Relaxed structures: P63/mmc Nd(0001) on I41/a CaZnF4(101)

8 cells of Nd(0001) on 3 of CaZnF4(101), with [1-100] along [11-1]; the film is strained by +3.5% and −2.5% in the plane and −0.9% along its normal. The learned potential PET-MAD placed the film on the substrate, for up to three pairs of terminations. DFT then relaxed up to 6 Å on each side of the interface, with the rest of the substrate held and the rest of the film rigid, and the same atoms of each slab alone.

The interface (Ca24F96Nd32Zn24), relaxed in r2SCAN+rVV10:
176
Lattice="-2.6197 6.0564 0 -13.0985 -6.0564 0 0 0 43.2" pbc="T T F"
F -14.944 0.296 7.02
F -9.705 0.296 7.02
F -4.465 0.296 7.02
Zn -13.303 -4.359 7.818
Zn -10.684 1.697 7.818
Zn -5.444 1.697 7.818
F -9.412 -2.823 7.868
F -6.793 3.233 7.868
F -1.553 3.233 7.868
F -12.181 -2.785 8.086
F -6.941 -2.785 8.086
F -4.322 3.272 8.086
Ca -13.608 -0.926 8.419
Ca -8.368 -0.926 8.419
Ca -3.129 -0.926 8.419
F -12.272 0.829 8.547
F -7.032 0.829 8.547
F -1.793 0.829 8.547
F -12.245 -5.193 9.578
F -9.625 0.863 9.578
F -4.385 0.863 9.578
Ca -10.717 -3.398 9.67
Ca -8.097 2.659 9.67
Ca -2.857 2.659 9.67
F -11.974 -1.24 10.242
F -6.735 -1.24 10.242
F -4.115 4.817 10.242
F -14.548 -1.706 10.467
F -9.309 -1.706 10.467
F -4.07 -1.706 10.467
Zn -10.753 0.068 11.001
Zn -5.514 0.068 11.001
Zn -0.274 0.068 11.001
F -11.94 1.614 11.208
F -6.7 1.614 11.208
F -1.461 1.614 11.208
F -11.847 -3.398 11.667
F -9.227 2.659 11.667
F -3.988 2.659 11.667
Zn -13.192 -2.021 11.914
Zn -7.952 -2.021 11.914
Zn -5.332 4.036 11.914
F -14.763 0.074 12.493
F -9.524 0.074 12.493
F -4.285 0.074 12.493
F -12.144 -0.588 12.81
F -6.904 -0.588 12.81
F -1.665 -0.588 12.81
Ca -10.479 -4.533 13.207
Ca -7.859 1.524 13.207
Ca -2.62 1.524 13.207
F -14.447 -2.558 13.319
F -9.208 -2.558 13.319
F -6.588 3.498 13.319
F -11.75 -2.912 14.276
F -6.511 -2.912 14.276
F -3.891 3.144 14.276
Ca -10.479 -0.938 14.388
Ca -5.239 -0.938 14.388
Ca -2.62 5.118 14.388
F -11.434 1.173 14.785
F -6.194 1.173 14.785
F -0.955 1.173 14.785
F -14.053 0.512 15.103
F -8.814 0.512 15.103
F -3.575 0.512 15.103
Zn -13.099 -3.4 15.569
Zn -7.859 -3.4 15.569
Zn -5.239 2.657 15.569
F -14.447 -2.086 15.998
F -9.208 -2.086 15.998
F -6.588 3.97 15.998
F -11.75 -1.118 16.321
F -6.511 -1.118 16.321
F -3.891 4.938 16.321
Zn -13.099 0.195 16.75
Zn -7.859 0.195 16.75
Zn -2.62 0.195 16.75
F -12.144 -3.716 17.217
F -9.524 2.34 17.217
F -4.285 2.34 17.217
F -9.524 -4.378 17.534
F -6.904 1.679 17.534
F -1.665 1.679 17.534
Ca -10.479 -2.266 17.931
Ca -5.239 -2.266 17.931
Ca -2.62 3.79 17.931
F -14.447 -0.292 18.043
F -9.208 -0.292 18.043
F -3.968 -0.292 18.043
F -11.75 -0.646 19
F -6.511 -0.646 19
F -3.891 5.41 19
Ca -13.099 -4.728 19.112
Ca -10.479 1.328 19.112
Ca -5.239 1.328 19.112
F -14.053 -2.617 19.509
F -8.814 -2.617 19.509
F -6.194 3.44 19.509
F -11.434 -3.278 19.826
F -8.814 2.778 19.826
F -3.575 2.778 19.826
Zn -2.605 -1.139 20.247
Zn -7.849 -1.15 20.311
Zn -13.127 -1.137 20.3
F -4.032 0.082 20.665
F -9.187 0.161 20.791
F -14.344 0.32 20.753
F -1.327 1.071 20.892
F -6.512 1.093 21.105
F -11.655 1.234 21.244
Zn -7.949 2.305 21.441
Zn -10.6 -3.719 21.5
Zn -2.586 2.41 21.504
F -14.829 -1.979 22.024
F -6.898 -1.494 21.971
F -12.182 -1.341 21.956
F -4.473 4.745 21.996
F -7.011 3.76 22.302
F -9.597 -2.275 22.355
F -4.157 1.989 22.538
Ca -5.158 -0.09 22.587
Ca -0.086 0.045 22.632
F -12.065 -3.943 22.711
F -9.217 1.957 22.819
Ca -10.465 -0.088 22.852
F -1.56 1.757 23.317
Ca -5.311 3.509 23.721
Ca -7.907 -2.536 23.799
Ca -13.332 -2.304 23.751
F -8.442 -0.36 23.977
F -14.11 -0.22 24.092
F -5.962 1.229 24.251
F -3.856 -0.644 24.398
F -3.413 4.501 24.428
F -11.337 -1.518 24.545
F -11.088 1.424 24.529
Zn -8.084 1.242 25.187
Zn -1.836 1.272 25.308
Zn -12.155 -4.989 25.65
F -8.799 -2.348 25.931
F -5.989 -1.271 25.936
F -5.252 3.052 25.994
Nd -4.658 0.689 26.317
F -13.821 -1.902 26.457
Nd -11.063 -2.238 26.73
Nd -3.396 4.378 26.768
Nd -10.75 1.535 26.944
Nd -7.356 3.124 27.402
Nd -7.769 -0.793 27.542
Nd -0.858 1.98 27.79
Nd -13.556 -0.126 28.082
Nd -3.626 -1.057 29.98
Nd -10.121 -0.473 30.129
Nd -10.311 -4.001 30.248
Nd -7 -2.841 30.226
Nd -3.471 2.535 30.169
Nd -6.599 1.025 30.256
Nd -0.447 0.053 30.434
Nd -13.208 -2.068 30.653
Nd -11.178 -2.409 33.261
Nd -7.904 -0.895 33.261
Nd -14.125 -0.138 33.261
Nd -4.629 0.619 33.261
Nd -10.851 1.376 33.261
Nd -1.354 2.133 33.261
Nd -7.576 2.89 33.261
Nd -4.302 4.404 33.261
Nd -12.424 -4.197 36.069
Nd -9.149 -2.683 36.069
Nd -5.874 -1.169 36.069
Nd -12.096 -0.412 36.069
Nd -2.6 0.345 36.069
Nd -8.822 1.102 36.069
Nd -5.547 2.616 36.069
Nd -2.272 4.13 36.069

The strained slab of P63/mmc Nd(0001) alone (Nd32), relaxed in r2SCAN+rVV10:
32
Lattice="-2.6197 6.0564 0 -13.0985 -6.0564 0 0 0 22.4" pbc="T T F"
Nd -13.917 -4.107 6.971
Nd -10.684 -2.596 6.97
Nd -7.374 -1.08 6.974
Nd -13.627 -0.341 6.986
Nd -4.141 0.429 6.969
Nd -10.337 1.19 6.953
Nd -7.061 2.692 6.981
Nd -3.794 4.23 6.951
Nd -9.833 -4.535 9.774
Nd -6.565 -3.016 9.777
Nd -12.772 -2.252 9.8
Nd -3.289 -1.502 9.78
Nd -9.506 -0.743 9.771
Nd -0.016 0.018 9.79
Nd -6.226 0.779 9.795
Nd -2.959 2.29 9.755
Nd -13.5 -4.133 12.799
Nd -10.225 -2.619 12.799
Nd -6.95 -1.105 12.799
Nd -13.172 -0.348 12.799
Nd -3.676 0.409 12.799
Nd -9.898 1.166 12.799
Nd -6.623 2.68 12.799
Nd -3.348 4.194 12.799
Nd -11.47 -4.407 15.607
Nd -8.196 -2.893 15.607
Nd -14.418 -2.136 15.607
Nd -4.921 -1.379 15.607
Nd -11.143 -0.622 15.607
Nd -1.647 0.135 15.607
Nd -7.868 0.892 15.607
Nd -4.594 2.406 15.607

The interface (Ca24F96Nd32Zn24), relaxed in r2SCAN+rVV10:
176
Lattice="-2.6197 6.0564 0 -13.0985 -6.0564 0 0 0 43.2" pbc="T T F"
F -14.973 -1.059 6.958
F -9.734 -1.059 6.958
F -4.494 -1.059 6.958
Ca -13.535 0.522 7.504
Ca -8.296 0.522 7.504
Ca -3.056 0.522 7.504
F -11.918 -3.491 7.693
F -9.298 2.566 7.693
F -4.059 2.566 7.693
F -9.353 -3.966 7.888
F -6.733 2.09 7.888
F -1.494 2.09 7.888
Zn -10.636 -2.129 8.286
Zn -5.397 -2.129 8.286
Zn -2.777 3.927 8.286
F -12.126 -0.798 8.596
F -6.886 -0.798 8.596
F -4.267 5.258 8.596
Zn -13.287 -4.041 9.342
F -14.641 0.466 9.349
F -9.402 0.466 9.349
F -4.162 0.466 9.349
Zn -10.668 2.015 9.342
Zn -5.428 2.015 9.342
F -9.53 -2.209 9.899
F -6.91 3.847 9.899
F -1.671 3.847 9.899
F -12.176 -2.844 10.386
F -6.936 -2.844 10.386
F -4.316 3.213 10.386
F -11.886 1.248 10.692
F -6.647 1.248 10.692
F -1.407 1.248 10.692
Ca -13.126 -0.725 10.762
Ca -7.887 -0.725 10.762
Ca -2.647 -0.725 10.762
F -11.645 -5.202 11.941
Ca -10.481 -3.218 11.909
F -9.025 0.855 11.941
F -3.786 0.855 11.941
Ca -7.862 2.838 11.909
Ca -2.622 2.838 11.909
F -11.434 -1.093 12.302
F -6.194 -1.093 12.302
F -3.575 4.963 12.302
F -14.053 -1.754 12.62
F -8.814 -1.754 12.62
F -6.194 4.302 12.62
Zn -13.099 -5.666 13.086
Zn -10.479 0.39 13.086
Zn -5.239 0.39 13.086
F -11.827 1.704 13.515
F -6.588 1.704 13.515
F -1.348 1.704 13.515
F -11.75 -3.384 13.838
F -9.13 2.672 13.838
F -3.891 2.672 13.838
Zn -13.099 -2.071 14.267
Zn -7.859 -2.071 14.267
Zn -5.239 3.985 14.267
F -14.763 0.074 14.734
F -9.524 0.074 14.734
F -4.285 0.074 14.734
F -12.144 -0.588 15.051
F -6.904 -0.588 15.051
F -1.665 -0.588 15.051
Ca -10.479 -4.533 15.448
Ca -7.859 1.524 15.448
Ca -2.62 1.524 15.448
F -14.447 -2.558 15.56
F -9.208 -2.558 15.56
F -6.588 3.498 15.56
F -11.75 -2.912 16.517
F -6.511 -2.912 16.517
F -3.891 3.144 16.517
Ca -10.479 -0.938 16.629
Ca -5.239 -0.938 16.629
Ca -2.62 5.118 16.629
F -11.434 1.173 17.026
F -6.194 1.173 17.026
F -0.955 1.173 17.026
F -14.053 0.512 17.344
F -8.814 0.512 17.344
F -3.575 0.512 17.344
Zn -13.099 -3.4 17.81
Zn -7.859 -3.4 17.81
Zn -5.239 2.657 17.81
F -14.447 -2.086 18.239
F -9.208 -2.086 18.239
F -6.588 3.97 18.239
F -11.75 -1.118 18.562
F -6.511 -1.118 18.562
F -3.891 4.938 18.562
Zn -13.099 0.195 18.991
Zn -7.859 0.195 18.991
Zn -2.62 0.195 18.991
F -12.144 -3.716 19.458
F -9.524 2.34 19.458
F -4.285 2.34 19.458
F -9.524 -4.378 19.775
F -6.904 1.679 19.775
F -1.665 1.679 19.775
Ca -10.489 -2.251 20.159
Ca -5.241 -2.264 20.152
F -14.546 -0.283 20.152
F -9.281 -0.278 20.184
F -4.012 -0.295 20.213
Ca -2.62 3.795 20.156
Ca -13.061 -4.757 21.331
F -6.496 -0.652 21.288
F -11.763 -0.64 21.27
Ca -10.481 1.304 21.325
Ca -5.197 1.287 21.346
F -3.854 5.375 21.367
F -14.069 -2.664 21.695
F -6.239 3.432 21.83
F -8.868 -2.568 21.858
F -11.44 -3.268 22.05
F -8.807 2.722 22.023
F -3.591 2.79 22.147
Zn -12.958 -1.367 22.648
Zn -7.688 -1.271 22.708
Zn -5.056 4.725 22.749
F -9.031 0.125 22.813
F -14.201 0.164 22.752
F -3.743 0.126 22.886
F -6.268 1.289 23.421
F -11.571 1.434 23.434
F -1.061 1.255 23.455
Zn -7.61 2.764 23.569
Zn -10.272 -3.169 23.652
Zn -2.383 2.706 23.682
F -6.242 -1.588 23.944
F -11.464 -1.462 23.912
F -14.206 -1.99 24.243
F -3.782 4.486 24.246
F -6.294 3.982 24.496
F -8.962 -1.904 24.677
Ca -15.272 0.038 24.674
Ca -10.205 0.205 24.688
Ca -4.93 0.042 24.77
F -11.517 -4.008 24.977
F -8.573 1.815 25.011
F -3.471 1.932 25.182
Nd -4.934 3.78 26.61
Nd -8.41 -1.96 27.137
Nd -11.91 -3.235 27.223
Nd -2.287 1.373 27.395
Nd -8.184 1.823 27.38
Nd -14.983 -0.97 28.147
Nd -11.481 0.371 28.052
Nd -5.212 -0.448 28.266
Nd -9.663 -3.573 30.426
Nd -5.967 1.871 30.389
Nd -12.897 -5.003 30.535
Nd -2.818 -0.662 30.514
Nd -9.118 0.089 30.494
Nd -6.391 -2.302 30.573
Nd -12.53 -1.458 30.603
Nd -2.777 3.008 30.603
Nd -11.741 -3.254 33.474
Nd -8.466 -1.739 33.474
Nd -14.688 -0.982 33.474
Nd -5.192 -0.225 33.474
Nd -11.413 0.532 33.474
Nd -1.917 1.289 33.474
Nd -8.139 2.046 33.474
Nd -4.864 3.56 33.474
Nd -13.77 -2.98 36.282
Nd -10.496 -1.465 36.282
Nd -7.221 0.049 36.282
Nd -13.443 0.806 36.282
Nd -3.946 1.563 36.282
Nd -10.168 2.32 36.282
Nd -6.893 3.834 36.282
Nd -3.619 5.348 36.282
